Relaxed point defects in AlGa4N5 (I-4m2)

Each is one defect in a periodic cell, named by the atoms that it adds and removes. Nearby atoms may have rearranged, and its site needn't be the most stable one. Unless it was free, the lattice is the bulk crystal's, which may come from another functional.

N in place of one Ga atom (Al9Ga35N46, charge +2), loosely relaxed in r2SCAN:
90
Lattice="9.4919 0 0 0 9.4919 0 4.7459 4.7459 11.1667" pbc="T T T"
Al 3.152 3.151 0.026
Al 6.339 3.151 0.025
Al 3.152 6.341 0.027
Al 6.34 6.34 0.026
Al 3.153 9.491 0.007
Al 6.336 9.491 0.006
N 9.49 1.569 1.027
N 3.164 4.746 1.05
N 6.333 4.745 1.05
N 9.495 4.747 1.036
N 9.489 7.924 1.027
N 3.129 1.551 1.105
N 6.36 1.551 1.105
N 3.13 7.94 1.106
N 6.36 7.94 1.106
Ga 1.517 1.595 2.213
Ga 4.745 1.579 2.211
Ga 7.97 1.594 2.214
Ga 1.585 4.747 2.174
Ga 4.749 4.745 2.187
Ga 7.913 4.746 2.174
Ga 1.517 7.896 2.213
Ga 4.745 7.91 2.212
Ga 7.97 7.897 2.215
N 1.589 3.165 3.322
N 4.748 3.165 3.322
N 7.907 3.164 3.323
N 1.589 6.328 3.323
N 4.747 6.325 3.322
N 7.906 6.327 3.324
N 4.747 9.491 3.355
N 8.225 9.492 3.546
N 10.764 9.492 3.545
Ga 9.494 3.141 4.39
Ga 3.175 3.174 4.449
Ga 6.319 3.174 4.45
Ga 3.175 6.314 4.449
Ga 6.318 6.313 4.449
Ga 9.494 6.347 4.39
N 9.493 9.489 4.449
Ga 3.143 9.491 4.514
Ga 6.35 9.491 4.513
N 9.492 8.226 5.35
N 9.493 10.758 5.351
N 9.491 4.745 5.546
N 3.167 4.744 5.579
N 6.326 4.744 5.579
N 3.166 7.901 5.578
N 6.328 7.901 5.576
N 3.166 11.08 5.579
N 6.327 11.079 5.578
Ga 4.747 4.746 6.712
Ga 7.912 4.743 6.687
Ga 11.071 4.742 6.686
Ga 4.747 7.908 6.726
Ga 7.898 7.968 6.683
Ga 11.087 7.968 6.684
Ga 7.897 11.008 6.686
Ga 11.088 11.007 6.685
Ga 4.747 11.075 6.727
N 4.746 6.328 7.835
N 7.944 6.357 7.78
N 11.038 6.357 7.778
N 4.746 9.491 7.848
N 7.944 12.62 7.779
N 11.038 12.62 7.778
N 4.747 12.655 7.836
N 7.927 9.487 7.861
N 11.057 9.487 7.861
Ga 6.342 6.34 8.949
Ga 12.64 6.34 8.946
Ga 6.344 12.644 8.949
Ga 12.64 12.643 8.946
Ga 9.492 6.333 8.971
Ga 6.327 9.49 8.992
Ga 9.493 9.492 9.034
Ga 12.655 9.49 8.993
Ga 9.492 12.648 8.971
N 6.346 4.746 10.085
N 9.49 4.745 10.124
N 12.633 4.746 10.082
N 6.337 7.901 10.121
N 12.647 7.9 10.121
N 6.337 11.083 10.121
N 12.647 11.083 10.119
N 9.491 7.885 10.158
N 9.492 11.098 10.16
Al 4.743 4.747 11.115
Al 4.746 7.91 11.149
Al 4.745 11.074 11.148

N in place of one Ga atom (Al9Ga35N46, charge -2), loosely relaxed in r2SCAN:
90
Lattice="9.4919 0 0 0 9.4919 0 4.7459 4.7459 11.1667" pbc="T T T"
Al 6.35 6.347 -0.001
N 3.138 1.598 1.032
N 6.316 1.606 1.018
N 9.477 1.575 1.044
N 9.492 4.737 1.044
N 6.337 4.751 1.039
N 3.146 7.912 1.044
N 9.497 7.906 1.044
N 3.144 4.744 1.097
N 6.364 7.941 1.066
Ga 1.575 1.578 2.185
Ga 4.727 1.592 2.161
Ga 7.893 1.581 2.179
Ga 1.574 4.742 2.202
Ga 4.747 4.745 2.172
Ga 7.911 4.741 2.182
Ga 1.59 7.91 2.184
Ga 4.744 7.91 2.155
Ga 7.924 7.916 2.197
N 1.571 3.158 3.326
N 4.753 3.168 3.307
N 7.91 3.161 3.317
N 1.577 6.325 3.322
N 4.753 6.323 3.297
N 7.917 6.319 3.316
N 1.577 9.492 3.325
N 4.748 9.499 3.299
N 7.917 9.499 3.325
Ga 3.169 3.157 4.441
Ga 3.173 6.326 4.436
Ga 6.324 6.312 4.436
Ga 6.326 3.142 4.451
Ga 9.488 3.14 4.463
Ga 9.496 6.318 4.456
Ga 3.171 9.491 4.452
Ga 6.325 9.482 4.451
Ga 9.495 9.487 4.471
N 3.183 7.891 5.549
N 6.316 7.879 5.546
N 3.171 4.742 5.568
N 6.335 4.731 5.577
N 9.493 4.731 5.581
N 9.496 7.887 5.569
N 3.188 11.087 5.557
N 6.34 11.066 5.576
N 9.499 11.068 5.587
Ga 4.749 4.735 6.71
Ga 7.917 4.709 6.724
Ga 11.081 4.737 6.712
Ga 4.748 7.921 6.711
Ga 7.909 7.891 6.698
Ga 11.082 7.955 6.729
Ga 4.756 11.045 6.719
Ga 11.085 11.028 6.745
Ga 7.94 11.002 6.756
N 4.748 6.318 7.833
N 7.906 6.302 7.836
N 11.082 6.325 7.824
N 7.782 9.413 7.755
N 11.184 9.486 7.761
N 4.754 12.647 7.842
N 11.083 12.658 7.837
N 4.758 9.481 7.855
N 7.922 12.624 7.851
Ga 9.501 6.346 8.947
Ga 12.616 9.501 8.94
Ga 6.326 6.32 8.977
Ga 12.655 6.335 8.968
Ga 6.374 9.467 8.987
Ga 6.339 12.63 8.983
Ga 9.511 12.608 9.002
Ga 12.656 12.644 8.976
N 8.958 9.218 9.551
N 6.325 4.735 10.118
N 12.66 4.749 10.118
N 9.495 4.784 10.115
N 6.279 7.878 10.129
N 9.439 7.909 10.147
N 12.649 7.91 10.116
N 6.328 11.062 10.129
N 12.679 11.077 10.131
N 9.535 11.239 10.285
Al 11.069 7.944 11.128
Al 7.864 7.976 11.138
Al 7.945 11.011 11.123
Al 7.912 4.747 11.16
Al 11.072 4.753 11.156
Al 14.215 7.903 11.158
Al 4.758 11.067 11.159
Al 4.746 14.232 11.163

N in place of one Ga atom (Al9Ga35N46, charge -4), loosely relaxed in r2SCAN:
90
Lattice="9.4919 0 0 0 9.4919 0 4.7459 4.7459 11.1667" pbc="T T T"
Al 9.409 3.121 0.005
Al 3.026 3.177 0.021
Al 3.18 9.457 0.001
N 6.31 1.616 1.035
N 9.496 4.718 1.044
N 6.335 4.794 1.043
N 9.537 7.881 1.042
N 9.449 1.542 1.073
N 3.101 1.557 1.062
N 3.186 7.93 1.064
N 6.422 7.979 1.108
N 3.123 4.697 1.197
Ga 4.753 7.919 2.135
Ga 1.554 1.556 2.208
Ga 4.707 1.585 2.159
Ga 7.872 1.575 2.2
Ga 1.566 4.753 2.228
Ga 4.732 4.751 2.177
Ga 7.913 4.76 2.167
Ga 1.653 7.907 2.164
Ga 7.97 7.935 2.215
N 1.558 3.152 3.336
N 4.737 3.171 3.294
N 7.905 3.182 3.308
N 1.577 6.337 3.336
N 4.756 6.329 3.289
N 7.933 6.325 3.316
N 4.757 9.505 3.316
N 1.576 9.482 3.35
N 7.926 9.509 3.362
Ga 3.165 3.146 4.443
Ga 6.302 3.181 4.418
Ga 3.184 6.337 4.429
Ga 6.318 6.32 4.411
Ga 9.484 3.175 4.456
Ga 9.506 6.344 4.456
Ga 3.18 9.494 4.461
Ga 6.322 9.5 4.482
Ga 9.505 9.51 4.492
N 6.287 7.855 5.509
N 6.298 11.141 5.517
N 3.176 4.745 5.555
N 6.334 4.751 5.563
N 9.494 4.761 5.58
N 3.175 7.891 5.556
N 9.514 7.9 5.563
N 3.186 11.087 5.574
N 9.52 11.115 5.571
Ga 4.753 4.715 6.703
Ga 7.911 4.764 6.719
Ga 11.09 4.77 6.706
Ga 4.756 7.927 6.716
Ga 7.906 7.922 6.654
Ga 11.079 7.98 6.744
Ga 4.782 11.008 6.737
Ga 7.92 11.105 6.676
Ga 11.079 11.047 6.763
N 7.609 9.513 7.429
N 4.719 6.297 7.816
N 11.06 6.349 7.826
N 7.878 6.351 7.829
N 11.164 9.507 7.788
N 4.788 12.632 7.843
N 7.944 12.684 7.83
N 11.121 12.698 7.816
N 4.776 9.451 7.883
Ga 12.635 9.501 8.941
Ga 6.288 6.268 8.976
Ga 12.632 6.341 8.969
Ga 9.458 6.427 8.976
Ga 6.607 9.324 8.974
Ga 6.389 12.561 8.995
Ga 12.684 12.64 8.971
Ga 9.543 12.694 8.988
N 8.49 9.033 9.893
N 6.333 4.682 10.113
N 12.665 4.749 10.118
N 9.499 4.849 10.105
N 12.596 7.909 10.128
N 6.428 10.972 10.095
N 12.753 11.083 10.133
N 6.162 7.753 10.151
N 9.399 7.884 10.229
N 9.673 11.431 10.273
Al 8.174 10.626 10.859
Al 11.014 7.978 11.145
Al 4.859 11.032 11.132
Al 11.066 4.762 11.158
Al 11.156 11.152 11.164
Al 4.758 14.209 11.164

N in place of one Ga atom (Al9Ga35N46, charge +1, atomic moments summing to 0.8 μB), loosely relaxed in r2SCAN:
90
Lattice="9.4919 0 0 0 9.4919 0 4.7459 4.7459 11.1667" pbc="T T T"
Al 3.15 3.151 0.022
Al 3.146 6.342 0.025
Al 6.319 6.323 -0.001
Al 3.136 9.489 0.007
N 6.294 1.584 1.029
N 9.483 1.572 1.048
N 6.337 4.742 1.045
N 9.503 4.745 1.043
N 6.293 7.902 1.032
N 9.48 7.92 1.048
N 3.109 1.557 1.093
N 3.164 4.746 1.05
N 3.101 7.936 1.1
Ga 1.517 1.587 2.24
Ga 4.725 1.575 2.193
Ga 7.885 1.579 2.164
Ga 4.753 4.745 2.185
Ga 7.92 4.747 2.184
Ga 1.591 4.757 2.189
Ga 4.721 7.911 2.192
Ga 7.886 7.902 2.167
Ga 1.503 7.928 2.254
N 7.754 9.488 3.211
N 7.919 3.148 3.313
N 1.602 3.171 3.333
N 4.753 3.161 3.317
N 1.593 6.337 3.337
N 4.748 6.327 3.318
N 7.916 6.334 3.316
N 4.67 9.489 3.33
N 10.859 9.523 3.608
Ga 9.504 3.137 4.398
Ga 6.332 3.159 4.44
Ga 6.329 6.326 4.442
Ga 9.497 6.382 4.42
Ga 6.297 9.482 4.436
Ga 3.191 3.175 4.463
Ga 3.182 6.33 4.462
Ga 3.151 9.497 4.525
N 9.664 9.581 4.557
N 9.614 10.759 5.408
N 9.573 8.122 5.488
N 6.329 4.741 5.567
N 9.499 4.738 5.552
N 3.173 4.75 5.588
N 3.191 7.905 5.603
N 6.34 7.913 5.568
N 3.208 11.09 5.603
N 6.35 11.06 5.56
Ga 4.759 4.75 6.714
Ga 7.914 4.74 6.683
Ga 11.078 4.744 6.7
Ga 4.777 7.91 6.727
Ga 11.116 7.941 6.726
Ga 7.933 7.96 6.662
Ga 7.928 10.999 6.656
Ga 11.142 11.025 6.726
Ga 4.789 11.078 6.73
N 4.752 6.329 7.844
N 11.06 6.335 7.823
N 7.936 6.351 7.781
N 7.931 9.488 7.841
N 7.946 12.612 7.77
N 11.059 12.633 7.812
N 4.757 12.659 7.844
N 4.768 9.494 7.853
N 11.094 9.488 7.884
Ga 6.346 6.335 8.953
Ga 9.482 6.327 8.97
Ga 12.657 6.331 8.971
Ga 6.347 9.491 8.987
Ga 9.491 9.49 9.003
Ga 12.686 9.49 9.005
Ga 6.352 12.645 8.951
Ga 9.485 12.645 8.97
Ga 12.658 12.65 8.97
N 6.331 4.744 10.092
N 9.465 4.741 10.114
N 12.636 4.744 10.11
N 6.337 7.903 10.119
N 9.475 7.899 10.132
N 12.658 7.902 10.132
N 6.335 11.081 10.118
N 9.475 11.08 10.136
N 12.658 11.081 10.131
Al 4.739 4.745 11.146
Al 4.755 7.905 11.163
Al 11.064 7.908 11.164
Al 4.754 11.078 11.165
Al 11.051 14.233 11.162

N in place of one Ga atom (Al9Ga35N46, charge -1, atomic moments summing to 0.7 μB), loosely relaxed in r2SCAN:
90
Lattice="9.4919 0 0 0 9.4919 0 4.7459 4.7459 11.1667" pbc="T T T"
Al 9.424 3.15 0.002
Al 0.006 6.325 0.003
Al 9.487 9.483 -0.001
N 3.151 1.603 1.019
N 9.466 1.572 1.043
N 6.286 1.657 0.971
N 9.482 4.735 1.045
N 6.318 4.773 1.02
N 3.163 7.913 1.044
N 9.501 7.906 1.047
N 3.162 4.736 1.067
N 6.368 7.966 1.061
Ga 1.571 1.582 2.176
Ga 4.737 1.601 2.163
Ga 7.872 1.597 2.161
Ga 1.579 4.741 2.189
Ga 4.753 4.749 2.185
Ga 7.893 4.743 2.18
Ga 1.599 7.91 2.178
Ga 4.761 7.919 2.162
Ga 7.925 7.922 2.194
N 1.578 3.155 3.324
N 4.774 3.161 3.328
N 7.908 3.159 3.321
N 1.586 6.324 3.316
N 4.77 6.336 3.313
N 7.916 6.325 3.318
N 1.593 9.497 3.319
N 4.775 9.511 3.313
N 7.918 9.512 3.316
Ga 3.176 3.158 4.439
Ga 3.178 6.328 4.432
Ga 9.501 6.31 4.447
Ga 3.185 9.499 4.447
Ga 6.351 3.122 4.482
Ga 9.49 3.131 4.462
Ga 6.342 6.318 4.458
Ga 6.352 9.484 4.466
Ga 9.503 9.486 4.454
N 3.199 7.9 5.547
N 3.176 4.745 5.558
N 6.331 4.722 5.581
N 9.491 4.723 5.576
N 6.369 7.904 5.609
N 9.508 7.89 5.57
N 9.516 11.047 5.608
N 3.21 11.087 5.563
N 6.411 11.025 5.661
Ga 4.743 4.733 6.707
Ga 7.911 4.673 6.708
Ga 11.089 4.735 6.692
Ga 7.966 7.83 6.735
Ga 4.752 7.909 6.711
Ga 11.103 7.957 6.722
Ga 11.116 11.035 6.749
Ga 4.77 11.063 6.724
Ga 8.021 10.988 6.843
N 7.878 6.249 7.829
N 4.736 6.317 7.83
N 11.08 6.322 7.803
N 4.766 9.482 7.84
N 11.145 9.487 7.783
N 4.763 12.652 7.847
N 11.099 12.669 7.826
N 7.935 12.612 7.877
N 8.004 9.281 8.085
Ga 9.485 6.317 8.891
Ga 12.603 9.511 8.941
Ga 6.301 6.295 8.978
Ga 12.641 6.334 8.961
Ga 6.262 9.455 9.038
Ga 6.339 12.63 8.994
Ga 9.541 12.647 9.004
Ga 12.661 12.652 8.976
N 8.608 9.163 9.426
N 9.346 7.993 9.925
N 6.325 4.727 10.128
N 9.497 4.817 10.106
N 12.661 4.756 10.114
N 6.235 7.857 10.136
N 12.615 7.919 10.099
N 6.33 11.054 10.134
N 12.684 11.083 10.125
N 9.55 11.267 10.233
Al 11.072 4.776 11.146
Al 7.825 7.954 11.135
Al 11.008 8.008 11.064
Al 7.975 11.03 11.104
Al 11.088 11.123 11.15
Al 7.92 4.744 11.155

N in place of one Ga atom (Al9Ga35N46, charge -3, atomic moments summing to 0.7 μB), loosely relaxed in r2SCAN:
90
Lattice="9.4919 0 0 0 9.4919 0 4.7459 4.7459 11.1667" pbc="T T T"
Al 3.016 3.143 0.001
Al 9.417 3.13 0.005
N 3.114 1.544 1.05
N 6.307 1.631 1.023
N 9.496 4.724 1.045
N 6.341 4.801 1.047
N 3.181 7.867 1.018
N 9.527 7.89 1.041
N 9.455 1.552 1.063
N 3.142 4.684 1.133
N 6.413 7.984 1.101
Ga 4.753 7.901 2.125
Ga 1.555 1.558 2.2
Ga 4.716 1.587 2.161
Ga 7.875 1.583 2.19
Ga 1.58 4.742 2.204
Ga 4.742 4.747 2.175
Ga 7.916 4.762 2.179
Ga 1.642 7.889 2.154
Ga 7.962 7.935 2.21
N 1.567 3.151 3.329
N 4.748 3.166 3.308
N 7.909 3.178 3.314
N 1.582 6.323 3.323
N 4.759 6.327 3.296
N 7.932 6.332 3.322
N 1.581 9.473 3.326
N 4.75 9.493 3.297
N 7.927 9.513 3.347
Ga 3.165 3.148 4.444
Ga 6.321 3.157 4.44
Ga 3.18 6.33 4.427
Ga 6.327 6.324 4.426
Ga 3.174 9.486 4.448
Ga 9.489 3.161 4.462
Ga 9.508 6.341 4.457
Ga 6.322 9.49 4.451
Ga 9.508 9.502 4.48
N 6.304 7.882 5.536
N 3.171 4.745 5.555
N 6.331 4.743 5.565
N 9.494 4.755 5.577
N 3.173 7.89 5.553
N 9.499 7.903 5.57
N 3.187 11.076 5.564
N 6.328 11.09 5.553
N 9.511 11.094 5.579
Ga 4.746 4.715 6.7
Ga 7.91 4.747 6.716
Ga 11.085 4.768 6.704
Ga 4.742 7.91 6.71
Ga 7.901 7.934 6.69
Ga 11.073 7.975 6.741
Ga 4.767 11.023 6.723
Ga 7.933 11.053 6.729
Ga 11.08 11.043 6.758
N 7.781 9.481 7.67
N 4.713 6.296 7.817
N 7.87 6.337 7.825
N 11.05 6.348 7.833
N 11.158 9.502 7.793
N 4.778 12.631 7.837
N 7.94 12.669 7.831
N 11.119 12.694 7.809
N 4.767 9.455 7.859
Ga 12.624 9.506 8.947
Ga 6.284 6.271 8.968
Ga 12.628 6.34 8.97
Ga 9.446 6.411 8.964
Ga 6.446 9.374 8.98
Ga 6.375 12.58 8.985
Ga 12.675 12.646 8.97
Ga 9.546 12.704 8.976
N 8.569 9.061 9.901
N 6.325 4.692 10.113
N 12.662 4.751 10.116
N 9.496 4.855 10.108
N 6.176 7.782 10.135
N 12.613 7.912 10.122
N 6.396 10.995 10.103
N 12.742 11.084 10.129
N 9.425 7.932 10.195
N 9.673 11.43 10.25
Al 8.133 10.775 10.916
Al 11.047 7.995 11.145
Al 4.83 11.047 11.143
Al 11.067 4.768 11.154
Al 11.149 11.157 11.158
Al 4.75 14.215 11.163
Al 7.921 14.189 11.153

N in place of one Al atom (Al8Ga36N46, charge +2), loosely relaxed in r2SCAN:
90
Lattice="9.4919 0 0 0 9.4919 0 4.7459 4.7459 11.1667" pbc="T T T"
Al 3.171 3.172 -0.001
Al 6.32 3.172 -0.001
Al 3.171 6.321 -0.001
Al 3.152 9.492 0.059
Al 6.339 9.492 0.059
N 9.492 1.298 0.865
N 9.492 8.192 0.868
N 3.161 1.584 1.037
N 6.333 1.584 1.037
N 3.165 4.746 1.037
N 6.33 4.747 1.036
N 9.493 4.747 1.007
N 3.16 7.909 1.037
N 6.333 7.908 1.037
Ga 1.6 1.524 2.172
Ga 7.893 1.523 2.173
Ga 4.748 1.584 2.196
Ga 1.582 4.749 2.161
Ga 4.748 4.747 2.181
Ga 7.913 4.749 2.162
Ga 4.748 7.91 2.195
Ga 1.599 7.973 2.171
Ga 7.894 7.973 2.172
N 1.549 3.136 3.26
N 7.942 3.137 3.261
N 4.746 3.164 3.31
N 4.747 6.331 3.31
N 1.55 6.361 3.26
N 7.944 6.361 3.261
N 1.57 9.495 3.343
N 4.746 9.494 3.323
N 7.924 9.494 3.345
Ga 3.15 3.155 4.423
Ga 6.34 3.154 4.424
Ga 9.491 3.156 4.447
Ga 3.15 6.338 4.422
Ga 6.342 6.339 4.423
Ga 9.493 6.334 4.448
Ga 3.165 9.493 4.469
Ga 6.326 9.493 4.469
Ga 9.493 9.49 4.506
N 3.143 4.747 5.547
N 6.349 4.747 5.545
N 9.491 4.745 5.582
N 3.153 7.901 5.581
N 6.337 7.901 5.582
N 9.491 7.888 5.619
N 3.152 11.085 5.582
N 6.336 11.084 5.583
N 9.49 11.093 5.617
Ga 4.747 4.743 6.657
Ga 7.902 4.744 6.716
Ga 11.08 4.746 6.717
Ga 4.744 7.912 6.694
Ga 7.899 7.896 6.742
Ga 11.083 7.897 6.74
Ga 4.744 11.072 6.695
Ga 7.899 11.086 6.741
Ga 11.082 11.086 6.741
N 4.743 6.314 7.817
N 4.745 9.492 7.84
N 4.744 12.667 7.821
N 7.877 6.293 7.903
N 11.102 6.295 7.903
N 7.907 9.491 7.855
N 11.074 9.491 7.855
N 7.877 12.687 7.904
N 11.102 12.687 7.903
Ga 6.263 6.345 8.991
Ga 9.489 6.325 9.002
Ga 12.715 6.345 8.99
Ga 6.327 9.49 8.969
Ga 9.49 9.489 8.984
Ga 12.654 9.491 8.969
Ga 6.264 12.638 8.993
Ga 12.714 12.638 8.992
Ga 9.489 12.655 9.003
N 6.33 7.905 10.127
N 9.492 7.908 10.128
N 12.654 7.905 10.127
N 6.33 11.077 10.127
N 9.492 11.073 10.128
N 12.653 11.078 10.126
N 9.491 4.745 10.156
N 6.04 4.747 10.298
N 12.94 4.747 10.297
Al 4.746 7.9 11.104
Al 4.745 11.087 11.105
N 4.745 4.752 11.163
Al 11.066 11.067 11.165

N in place of one Al atom (Al8Ga36N46, charge -2), loosely relaxed in r2SCAN:
90
Lattice="9.4919 0 0 0 9.4919 0 4.7459 4.7459 11.1667" pbc="T T T"
Al 6.339 3.134 0.009
Al 0.018 3.188 0.016
Al 6.384 9.438 0.069
N 3.16 4.773 1.037
N 9.468 4.835 0.995
N 3.148 7.942 1.021
N 9.328 7.939 0.98
N 3.213 1.622 1.062
N 6.35 1.56 1.064
N 9.505 1.766 1.125
N 6.308 4.721 1.052
N 6.272 7.856 1.074
Ga 1.563 1.628 2.13
Ga 1.547 4.792 2.147
Ga 1.505 8.03 2.068
Ga 4.767 1.595 2.202
Ga 7.979 1.605 2.164
Ga 4.73 4.743 2.191
Ga 7.918 4.76 2.168
Ga 4.693 7.905 2.196
Ga 7.843 7.924 2.199
N 1.602 3.228 3.324
N 4.754 3.175 3.341
N 7.899 3.202 3.343
N 4.729 6.327 3.329
N 7.894 6.342 3.327
N 1.553 6.41 3.253
N 1.588 9.538 3.297
N 4.741 9.493 3.326
N 7.895 9.505 3.327
Ga 9.501 3.19 4.435
Ga 3.127 6.344 4.423
Ga 9.492 6.344 4.43
Ga 3.15 9.499 4.441
Ga 9.501 9.505 4.419
Ga 3.16 3.185 4.452
Ga 6.336 3.188 4.467
Ga 6.316 6.333 4.463
Ga 6.322 9.509 4.455
N 3.164 4.771 5.58
N 6.326 4.765 5.602
N 9.506 4.772 5.579
N 3.171 7.911 5.579
N 6.33 7.923 5.584
N 9.526 7.924 5.559
N 3.158 11.079 5.577
N 6.315 11.085 5.583
N 9.483 11.081 5.551
Ga 11.082 4.736 6.726
Ga 4.743 4.75 6.733
Ga 7.918 4.761 6.741
Ga 4.75 7.897 6.729
Ga 7.942 7.943 6.685
Ga 11.093 7.858 6.729
Ga 11.051 11.05 6.689
Ga 4.741 11.084 6.722
Ga 7.907 11.11 6.712
N 7.996 6.391 7.787
N 4.732 9.489 7.841
N 7.907 9.515 7.824
N 11.048 9.458 7.815
N 11.033 12.623 7.813
N 4.704 12.658 7.843
N 7.881 12.659 7.832
N 4.786 6.322 7.87
N 11.165 6.282 7.906
Ga 9.53 6.313 8.989
Ga 6.409 6.373 8.983
Ga 12.621 9.401 8.956
Ga 6.329 9.536 8.976
Ga 9.478 9.491 8.972
Ga 12.604 12.535 8.959
Ga 9.449 12.676 8.974
Ga 12.784 6.206 9.118
Ga 6.219 12.789 9.115
N 6.735 4.863 9.93
N 9.633 4.745 10.136
N 9.504 7.914 10.125
N 12.662 7.864 10.135
N 6.345 7.97 10.112
N 12.535 10.951 10.074
N 6.301 11.098 10.116
N 9.449 11.075 10.113
N 12.728 4.487 10.262
N 13.957 13.233 10.734
Al 7.999 4.801 11.148
Al 7.867 11.1 11.149
Al 14.14 11.153 11.05
Al 7.913 7.926 11.163
Al 11.019 11.037 11.161

N in place of one Al atom (Al8Ga36N46, charge +1, atomic moments summing to 0.7 μB), loosely relaxed in r2SCAN:
90
Lattice="9.4919 0 0 0 9.4919 0 4.7459 4.7459 11.1667" pbc="T T T"
Al 3.159 6.336 0.005
Al 6.333 6.331 0.003
Al 9.487 6.267 0.005
Al 3.134 9.509 0.049
Al 6.363 9.499 0.029
N 9.521 1.402 0.785
N 3.165 1.602 1.031
N 6.34 1.591 1.024
N 6.334 4.748 1.036
N 9.494 4.661 1.031
N 3.162 4.755 1.039
N 3.145 7.923 1.043
N 6.338 7.917 1.04
N 9.49 7.689 1.186
Ga 7.915 1.51 2.139
Ga 1.599 1.526 2.158
Ga 4.757 1.592 2.18
Ga 1.581 4.728 2.18
Ga 7.914 4.721 2.177
Ga 4.749 4.754 2.178
Ga 1.578 7.882 2.21
Ga 4.747 7.917 2.182
Ga 7.905 7.88 2.206
N 1.559 3.115 3.275
N 7.939 3.105 3.266
N 4.748 3.168 3.308
N 1.583 6.291 3.336
N 4.742 6.335 3.312
N 7.902 6.287 3.332
N 1.568 9.482 3.317
N 4.747 9.504 3.313
N 7.924 9.477 3.314
Ga 9.49 3.145 4.446
Ga 3.156 3.154 4.43
Ga 6.342 3.151 4.424
Ga 3.162 6.319 4.45
Ga 6.322 6.318 4.448
Ga 3.161 9.499 4.449
Ga 6.333 9.499 4.448
Ga 9.486 6.305 4.457
Ga 9.489 9.491 4.476
N 3.153 4.732 5.573
N 6.333 4.73 5.57
N 9.485 4.721 5.596
N 3.155 7.913 5.573
N 6.335 7.912 5.572
N 9.488 7.894 5.591
N 3.158 11.082 5.582
N 6.338 11.083 5.581
N 9.489 11.085 5.613
Ga 4.744 4.744 6.687
Ga 7.898 4.742 6.725
Ga 11.074 4.739 6.723
Ga 4.744 7.937 6.684
Ga 7.905 7.915 6.719
Ga 11.073 7.913 6.718
Ga 4.748 11.09 6.7
Ga 7.899 11.103 6.743
Ga 11.082 11.095 6.738
N 4.743 6.345 7.802
N 4.749 9.511 7.833
N 7.916 9.505 7.845
N 11.073 9.501 7.845
N 4.743 12.673 7.843
N 7.892 6.319 7.871
N 11.075 6.32 7.861
N 7.867 12.693 7.921
N 11.095 12.682 7.907
Ga 9.489 6.334 8.992
Ga 6.286 6.394 8.953
Ga 12.682 6.365 8.951
Ga 6.335 9.529 8.958
Ga 9.495 9.503 8.982
Ga 12.656 9.515 8.959
Ga 6.25 12.673 9.034
Ga 9.486 12.663 9.01
Ga 12.709 12.672 9.023
N 6.343 7.946 10.098
N 9.496 7.918 10.122
N 12.653 7.928 10.098
N 6.316 11.088 10.137
N 9.491 11.078 10.137
N 12.664 11.078 10.129
N 9.481 4.757 10.156
N 12.828 4.827 10.18
N 6.069 4.863 10.25
N 4.826 4.958 11.103
Al 4.752 7.909 11.076
Al 7.916 7.933 11.155
Al 11.079 7.925 11.154

N in place of one Al atom (Al8Ga36N46, charge -1, atomic moments summing to 0.7 μB), loosely relaxed in r2SCAN:
90
Lattice="9.4919 0 0 0 9.4919 0 4.7459 4.7459 11.1667" pbc="T T T"
Al 6.334 3.145 0.012
Al 0.017 3.174 0.023
Al 6.346 9.464 0.091
N 9.307 7.967 0.933
N 6.318 4.734 1.046
N 3.163 4.766 1.032
N 9.476 4.82 1.013
N 3.141 7.932 1.015
N 3.195 1.607 1.051
N 6.337 1.577 1.069
N 9.493 1.75 1.126
N 6.269 7.871 1.07
Ga 1.554 1.623 2.134
Ga 1.523 8.01 2.078
Ga 4.748 1.595 2.2
Ga 7.968 1.616 2.172
Ga 4.735 4.746 2.186
Ga 1.561 4.778 2.155
Ga 7.915 4.76 2.176
Ga 4.688 7.906 2.198
Ga 7.824 7.953 2.21
N 1.546 6.405 3.248
N 1.601 3.219 3.325
N 4.751 3.176 3.334
N 7.899 3.208 3.347
N 4.731 6.328 3.325
N 7.902 6.358 3.312
N 1.571 9.521 3.287
N 4.735 9.492 3.325
N 7.892 9.518 3.335
Ga 3.161 3.182 4.449
Ga 9.502 3.189 4.436
Ga 3.13 6.345 4.421
Ga 9.492 6.349 4.433
Ga 3.142 9.492 4.436
Ga 9.496 9.502 4.431
Ga 6.332 3.187 4.463
Ga 6.319 6.338 4.455
Ga 6.314 9.508 4.459
N 3.166 4.771 5.575
N 6.333 4.769 5.595
N 9.511 4.774 5.578
N 3.165 7.908 5.579
N 6.329 7.919 5.588
N 9.519 7.92 5.575
N 3.155 11.075 5.57
N 6.318 11.086 5.584
N 9.489 11.082 5.556
Ga 11.087 4.743 6.719
Ga 4.749 4.755 6.718
Ga 7.926 4.762 6.727
Ga 4.747 7.897 6.725
Ga 7.933 7.927 6.701
Ga 11.093 7.869 6.734
Ga 4.738 11.075 6.708
Ga 7.913 11.092 6.703
Ga 11.057 11.052 6.691
N 7.975 6.366 7.817
N 4.736 9.489 7.84
N 7.912 9.507 7.828
N 11.061 9.468 7.829
N 11.053 12.635 7.821
N 4.729 12.656 7.831
N 7.914 12.655 7.82
N 4.781 6.318 7.87
N 11.157 6.283 7.91
Ga 12.634 12.558 8.932
Ga 6.387 6.345 9.002
Ga 9.526 6.319 8.993
Ga 12.636 9.426 8.964
Ga 6.332 9.508 8.968
Ga 9.484 9.488 8.975
Ga 6.302 12.732 9.019
Ga 9.474 12.667 8.977
Ga 12.77 6.25 9.085
N 6.599 4.801 9.986
N 9.598 4.743 10.136
N 9.503 7.913 10.126
N 12.662 7.875 10.139
N 6.339 7.951 10.116
N 12.587 11.001 10.087
N 6.314 11.092 10.1
N 9.468 11.074 10.114
N 12.731 4.537 10.288
N 13.949 13.335 10.764
Al 7.961 4.786 11.147
Al 7.882 11.089 11.146
Al 14.193 11.088 11.069
Al 7.911 7.92 11.164
Al 11.038 11.05 11.163
